Relaxed surfaces of CdSb2 (Pna21)

Miller indices refer to the conventional cell with roughly a = 11.3 Å, b = 6.2 Å, c = 6.0 Å. A slab's termination, or an adsorbate's site, needn't be the most stable one. Unless it was free, the lattice is the bulk crystal's, which may come from another functional.

A (100) slab (4 Cd and 8 Sb atoms), relaxed in r2SCAN+rVV10:
12
Lattice="6.184 0 0 0 6.1512 0 0 0 23.2561" pbc="T T F"
Sb 3.437 3.695 7.019
Cd 5.313 1.752 7.708
Sb 1.625 2.498 8.779
Sb 4.73 5.434 8.877
Sb 2.7 0.432 10.414
Cd 0.756 4.541 10.507
Cd 3.848 1.466 12.749
Sb 5.792 3.507 12.843
Sb 1.638 2.359 14.38
Sb 4.717 5.574 14.477
Cd 2.221 4.828 15.548
Sb 0.345 0.619 16.237

A (301) slab (16 Cd and 32 Sb atoms), relaxed in r2SCAN+rVV10 with the first 19 atoms held:
48
Lattice="6.184 0 0 0 21.5573 0 0 0 27.7372" pbc="T T F"
Sb 0.474 19.92 11.49
Sb 3.566 2.239 11.96
Sb 1.603 15.553 12.233
Sb 4.695 4.814 12.298
Cd 2.431 18.219 12.598
Cd 5.523 0.467 12.949
Sb 2.618 6.509 13.08
Sb 5.71 10.385 13.549
Sb 1.489 2.142 13.823
Sb 4.581 12.96 13.888
Cd 0.661 4.808 14.188
Cd 3.753 8.613 14.539
Sb 0.474 14.654 14.67
Sb 3.566 18.531 15.139
Sb 1.603 10.288 15.413
Sb 4.695 21.106 15.478
Cd 2.431 12.954 15.778
Cd 5.523 16.759 16.129
Sb 2.618 1.243 16.259
Sb 5.811 20.981 6.969
Sb 4.523 1.896 7.552
Sb 3.41 7.597 8.623
Cd 4.033 19.581 8.566
Sb 0.109 3.508 8.714
Sb 1.539 20.787 8.993
Sb 4.713 10.045 9.211
Cd 2.239 1.904 9.497
Cd 5.324 5.937 9.763
Sb 5.954 15.655 10.126
Sb 2.934 11.705 10.291
Sb 1.47 7.366 10.615
Sb 4.656 18.088 10.811
Cd 0.847 10.065 11.086
Cd 3.955 14.126 11.363
Sb 5.696 5.067 16.727
Sb 4.619 7.676 17.037
Cd 0.838 20.787 16.962
Sb 1.627 18.17 17.132
Cd 3.242 3.842 17.372
Sb 0.471 9.4 17.877
Sb 3.635 13.22 18.29
Cd 2.2 7.222 18.423
Sb 4.752 15.812 18.666
Sb 1.168 4.724 18.997
Cd 6.085 12.035 18.954
Sb 2.883 17.65 19.623
Cd 1.107 15.462 19.959
Sb 1.99 12.889 20.555
